Relaxed structures: Pmmn Cu3Al(001) on I4/mcm CuAl2(110)

2 cells of Cu3Al(001) on 2 of CuAl2(110), with [010] along [1-1-1]; the film is strained by +0.1% and −4.7% in the plane and +2.1% along its normal. The learned potential PET-MAD placed the film on the substrate, for up to three pairs of terminations. DFT then relaxed up to 6 Å on each side of the interface, with the rest of the substrate held and the rest of the film rigid, and the same atoms of each slab alone.

The interface (36 Al and 48 Cu atoms), relaxed in r2SCAN+rVV10:
84
Lattice="-2.3956 4.2355 0 -7.1868 -4.2355 0 0 0 38.4" pbc="T T F"
Al -7.195 -3.487 6.972
Al -7.192 -0.738 6.97
Al -2.401 -0.738 6.97
Al -4.799 0.748 6.972
Al -4.796 -2.114 8.221
Al -2.4 2.121 8.221
Cu -8.388 0.005 9.107
Cu -5.993 0.005 9.109
Cu -3.597 0.005 9.107
Cu -1.202 0.005 9.109
Al -7.192 -2.112 9.81
Al -4.797 2.123 9.81
Al -4.793 -0.767 11.203
Al -7.19 0.781 11.205
Al -2.399 0.781 11.205
Al -2.398 3.469 11.203
Al -7.187 -2.118 12.53
Al -4.791 2.118 12.53
Cu -8.378 0.001 13.317
Cu -5.985 0.002 13.309
Cu -3.589 -0.007 13.318
Cu -1.194 0.002 13.289
Al -4.787 -2.118 14.128
Al -2.391 2.118 14.088
Al -7.151 -3.46 15.411
Al -7.207 -0.753 15.436
Al -2.4 -0.777 15.416
Al -4.74 0.752 15.431
Al -4.756 -2.135 16.842
Al -2.361 2.1 16.789
Cu -5.952 -0.019 17.392
Cu -1.16 -0.019 17.354
Cu -8.361 0.016 17.824
Cu -3.543 -0.039 17.824
Al -7.189 -2.103 18.036
Al -4.723 2.075 18.034
Cu -5.303 -1.097 19.471
Cu -6.573 1.034 19.485
Cu -1.774 1.02 19.476
Cu -2.912 3.149 19.46
Cu -7.716 -1.096 20.268
Cu -4.162 1.041 20.257
Al -6.544 -3.242 20.387
Al -2.939 -1.048 20.394
Al -2.342 2.084 21.721
Cu -4.737 -2.152 21.758
Al -5.932 -0.034 21.759
Cu -1.141 -0.033 21.812
Cu -7.134 -2.147 22.621
Cu -8.322 -0.044 22.611
Cu -3.546 -0.019 22.613
Cu -4.736 2.083 22.62
Cu -5.328 -1.097 24.024
Cu -6.535 1.026 24.026
Cu -1.74 1.024 24.031
Cu -2.936 3.141 24.029
Al -6.531 -3.211 24.902
Cu -7.728 -1.093 24.879
Al -2.938 -1.093 24.902
Cu -4.135 1.025 24.879
Cu -4.734 -2.153 26.331
Al -5.932 -0.035 26.309
Cu -1.141 -0.035 26.331
Al -2.338 2.083 26.309
Cu -7.132 -2.151 27.135
Cu -8.325 -0.038 27.136
Cu -3.539 -0.033 27.135
Cu -4.731 2.079 27.136
Cu -5.337 -1.091 28.582
Cu -6.529 1.018 28.583
Cu -1.743 1.027 28.582
Cu -2.935 3.136 28.583
Cu -7.731 -1.096 29.344
Cu -4.138 1.022 29.344
Al -6.533 -3.212 29.36
Al -2.94 -1.095 29.36
Cu -4.738 -2.158 30.879
Cu -1.145 -0.04 30.879
Al -5.937 -0.04 30.963
Al -2.343 2.078 30.963
Cu -7.13 -2.165 31.559
Cu -8.337 -0.037 31.558
Cu -3.536 -0.047 31.559
Cu -4.744 2.081 31.558

The strained slab of Pmmn Cu3Al(001) alone (12 Al and 36 Cu atoms), relaxed in r2SCAN+rVV10:
48
Lattice="-2.3956 4.2355 0 -7.1868 -4.2355 0 0 0 25.6" pbc="T T F"
Cu -5.327 -1.089 6.792
Cu -6.513 1.019 6.792
Cu -1.733 1.028 6.792
Cu -2.92 3.137 6.792
Al -6.519 -3.212 7.403
Al -2.925 -1.094 7.403
Cu -7.716 -1.094 7.481
Cu -4.123 1.024 7.481
Cu -4.722 -2.152 9.023
Al -5.92 -0.035 8.976
Cu -1.128 -0.035 9.023
Al -2.326 2.083 8.976
Cu -7.117 -2.155 9.794
Cu -8.315 -0.032 9.794
Cu -3.524 -0.037 9.794
Cu -4.721 2.086 9.794
Cu -5.318 -1.093 11.245
Cu -6.519 1.025 11.245
Cu -1.725 1.024 11.245
Cu -2.925 3.143 11.245
Al -6.518 -3.211 12.097
Cu -7.715 -1.092 12.074
Al -2.924 -1.093 12.097
Cu -4.121 1.026 12.074
Cu -4.721 -2.152 13.526
Al -5.918 -0.034 13.504
Cu -1.127 -0.035 13.526
Al -2.325 2.083 13.504
Cu -7.119 -2.151 14.329
Cu -8.312 -0.038 14.33
Cu -3.525 -0.033 14.329
Cu -4.718 2.08 14.33
Cu -5.323 -1.09 15.777
Cu -6.515 1.018 15.778
Cu -1.73 1.027 15.777
Cu -2.922 3.136 15.778
Cu -7.718 -1.096 16.538
Cu -4.124 1.022 16.538
Al -6.52 -3.212 16.555
Al -2.926 -1.094 16.555
Cu -4.724 -2.157 18.073
Cu -1.131 -0.04 18.073
Al -5.923 -0.04 18.157
Al -2.33 2.078 18.157
Cu -7.116 -2.164 18.754
Cu -8.324 -0.036 18.753
Cu -3.523 -0.047 18.754
Cu -4.73 2.082 18.753

The interface (36 Al and 48 Cu atoms), relaxed in r2SCAN+rVV10:
84
Lattice="-2.3956 4.2355 0 -7.1868 -4.2355 0 0 0 38.4" pbc="T T F"
Al -7.195 -3.487 6.95
Al -7.192 -0.738 6.948
Al -2.401 -0.738 6.948
Al -4.799 0.748 6.95
Al -4.796 -2.114 8.199
Al -2.4 2.121 8.199
Cu -8.388 0.005 9.084
Cu -5.993 0.005 9.087
Cu -3.597 0.005 9.084
Cu -1.202 0.005 9.087
Al -7.192 -2.112 9.787
Al -4.797 2.123 9.787
Al -4.793 -0.767 11.181
Al -7.19 0.781 11.183
Al -2.399 0.781 11.183
Al -2.398 3.469 11.181
Al -7.187 -2.118 12.507
Al -4.791 2.118 12.507
Cu -8.382 -0.001 13.302
Cu -5.989 0.003 13.277
Cu -3.591 -0.001 13.294
Cu -1.195 0.002 13.277
Al -4.791 -2.116 14.082
Al -2.392 2.119 14.08
Al -7.153 -3.465 15.404
Al -7.202 -0.769 15.405
Al -2.415 -0.764 15.397
Al -4.755 0.768 15.394
Al -4.797 -2.102 16.789
Al -2.354 2.092 16.787
Cu -5.978 0.013 17.367
Cu -1.17 -0.024 17.368
Cu -8.366 -0.002 17.772
Cu -3.575 -0.001 17.768
Al -4.774 2.115 18
Al -7.17 -2.121 18.125
Cu -5.306 -1.066 19.461
Al -6.634 1.002 19.546
Cu -1.828 1.044 19.468
Al -2.896 3.21 19.542
Cu -6.569 -3.178 20.325
Cu -7.754 -1.075 20.329
Cu -2.962 -1.068 20.26
Cu -4.174 1.051 20.257
Cu -4.763 -2.119 21.737
Cu -2.366 2.094 21.737
Cu -5.947 -0.018 21.756
Cu -1.18 -0.007 21.757
Al -7.158 -2.129 22.616
Cu -8.355 -0.01 22.566
Al -3.564 -0.01 22.572
Cu -4.763 2.107 22.559
Cu -5.351 -1.067 24.034
Al -6.558 1.048 24.004
Cu -1.773 1.04 24.035
Al -2.962 3.161 24.003
Cu -6.556 -3.192 24.878
Cu -7.756 -1.069 24.878
Cu -2.962 -1.074 24.878
Cu -4.162 1.049 24.878
Cu -4.761 -2.127 26.29
Cu -5.957 -0.015 26.289
Cu -1.167 -0.009 26.29
Cu -2.364 2.102 26.289
Al -7.156 -2.129 27.105
Cu -8.354 -0.013 27.102
Al -3.563 -0.012 27.105
Cu -4.761 2.104 27.102
Al -6.56 1.044 28.54
Al -2.966 3.162 28.54
Cu -5.359 -1.074 28.567
Cu -1.766 1.044 28.567
Cu -6.556 -3.192 29.345
Cu -7.756 -1.073 29.346
Cu -2.963 -1.075 29.345
Cu -4.162 1.044 29.346
Cu -4.755 -2.139 30.843
Cu -5.958 -0.013 30.843
Cu -1.162 -0.021 30.843
Cu -2.365 2.104 30.843
Cu -8.352 -0.015 31.541
Cu -4.758 2.102 31.541
Al -7.155 -2.134 31.59
Al -3.561 -0.016 31.59

The strained slab of Pmmn Cu3Al(001) alone (12 Al and 36 Cu atoms), relaxed in r2SCAN+rVV10:
48
Lattice="-2.3956 4.2355 0 -7.1868 -4.2355 0 0 0 25.6" pbc="T T F"
Al -6.548 1.043 6.745
Al -2.954 3.16 6.745
Cu -5.35 -1.075 6.786
Cu -1.756 1.043 6.786
Cu -6.549 -3.187 7.469
Cu -7.743 -1.081 7.469
Cu -2.956 -1.069 7.469
Cu -4.149 1.037 7.469
Cu -4.753 -2.129 8.994
Cu -5.945 -0.019 8.994
Cu -1.16 -0.011 8.994
Cu -2.352 2.099 8.994
Al -7.146 -2.133 9.81
Cu -8.344 -0.015 9.752
Al -3.552 -0.015 9.81
Cu -4.75 2.103 9.752
Al -6.547 1.044 11.24
Al -2.954 3.162 11.24
Cu -5.349 -1.073 11.275
Cu -1.756 1.044 11.275
Cu -6.546 -3.194 12.098
Cu -7.745 -1.07 12.097
Cu -2.952 -1.076 12.098
Cu -4.152 1.048 12.097
Cu -4.751 -2.129 13.51
Cu -5.947 -0.017 13.509
Cu -1.157 -0.011 13.51
Cu -2.353 2.101 13.509
Al -7.146 -2.131 14.325
Cu -8.344 -0.015 14.322
Al -3.553 -0.013 14.325
Cu -4.75 2.103 14.322
Cu -5.349 -1.075 15.787
Al -6.549 1.043 15.759
Cu -1.755 1.042 15.787
Al -2.956 3.16 15.759
Cu -6.546 -3.194 16.564
Cu -7.745 -1.075 16.566
Cu -2.953 -1.076 16.564
Cu -4.152 1.043 16.566
Cu -4.745 -2.141 18.063
Cu -5.948 -0.015 18.063
Cu -1.152 -0.023 18.063
Cu -2.354 2.103 18.063
Al -7.145 -2.135 18.81
Cu -8.342 -0.017 18.761
Al -3.551 -0.018 18.81
Cu -4.748 2.101 18.761

The interface (36 Al and 48 Cu atoms), relaxed in r2SCAN+rVV10:
84
Lattice="-2.3956 4.2355 0 -7.1868 -4.2355 0 0 0 38.4" pbc="T T F"
Al -7.19 -2.114 6.926
Al -4.795 2.121 6.926
Cu -8.385 0.002 7.365
Cu -5.988 0 7.361
Cu -3.594 0.002 7.365
Cu -1.197 0 7.361
Al -4.792 -2.116 8.074
Al -2.396 2.119 8.074
Al -7.188 -3.481 9.467
Al -7.188 -0.746 9.466
Al -2.397 -0.746 9.466
Al -4.792 0.754 9.467
Al -4.791 -2.117 10.8
Al -2.395 2.118 10.8
Cu -8.385 0 11.552
Cu -5.989 0 11.552
Cu -3.593 0 11.552
Cu -1.198 0 11.552
Al -7.187 -2.118 12.322
Al -4.791 2.118 12.322
Al -2.4 0.776 13.637
Al -2.382 3.461 13.636
Al -4.798 -0.77 13.675
Al -7.169 0.771 13.674
Al -7.141 -2.11 15.099
Al -4.816 2.111 15.101
Cu -1.188 0.002 15.646
Cu -8.36 -0.01 15.785
Cu -5.979 0.001 15.822
Cu -3.596 0.01 15.786
Al -2.383 2.122 16.81
Al -4.778 -2.115 16.982
Al -7.195 -3.472 17.733
Al -2.362 -0.748 17.75
Al -7.312 -0.784 17.945
Al -4.645 0.797 17.926
Cu -1.779 1.078 19.414
Cu -2.942 3.18 19.406
Cu -5.349 -1.07 19.464
Cu -6.564 1.091 19.469
Al -6.57 -3.175 20.423
Cu -7.742 -1.039 20.388
Al -2.941 -1.042 20.436
Cu -4.166 1.057 20.371
Al -2.364 2.128 21.746
Cu -4.758 -2.107 21.776
Al -5.952 0.013 21.821
Cu -1.161 0.013 21.842
Cu -7.157 -2.102 22.672
Cu -8.348 0.006 22.667
Cu -3.559 0.017 22.667
Cu -4.75 2.124 22.673
Cu -5.351 -1.054 24.074
Cu -6.555 1.075 24.074
Cu -1.76 1.072 24.075
Cu -2.959 3.185 24.075
Cu -7.749 -1.047 24.933
Cu -4.156 1.071 24.933
Al -6.552 -3.166 24.956
Al -2.959 -1.048 24.956
Cu -4.755 -2.107 26.385
Al -5.953 0.01 26.363
Cu -1.162 0.011 26.385
Al -2.36 2.128 26.363
Cu -7.154 -2.106 27.188
Cu -8.346 0.007 27.189
Cu -3.56 0.012 27.188
Cu -4.753 2.125 27.189
Cu -5.358 -1.046 28.636
Cu -6.55 1.063 28.637
Cu -1.765 1.072 28.636
Cu -2.957 3.181 28.637
Al -6.555 -3.167 29.414
Cu -7.752 -1.051 29.397
Al -2.961 -1.049 29.414
Cu -4.159 1.067 29.397
Cu -4.759 -2.112 30.932
Cu -1.166 0.005 30.932
Al -5.958 0.005 31.016
Al -2.365 2.123 31.016
Cu -7.151 -2.119 31.613
Cu -8.359 0.009 31.612
Cu -3.558 -0.002 31.613
Cu -4.765 2.126 31.612
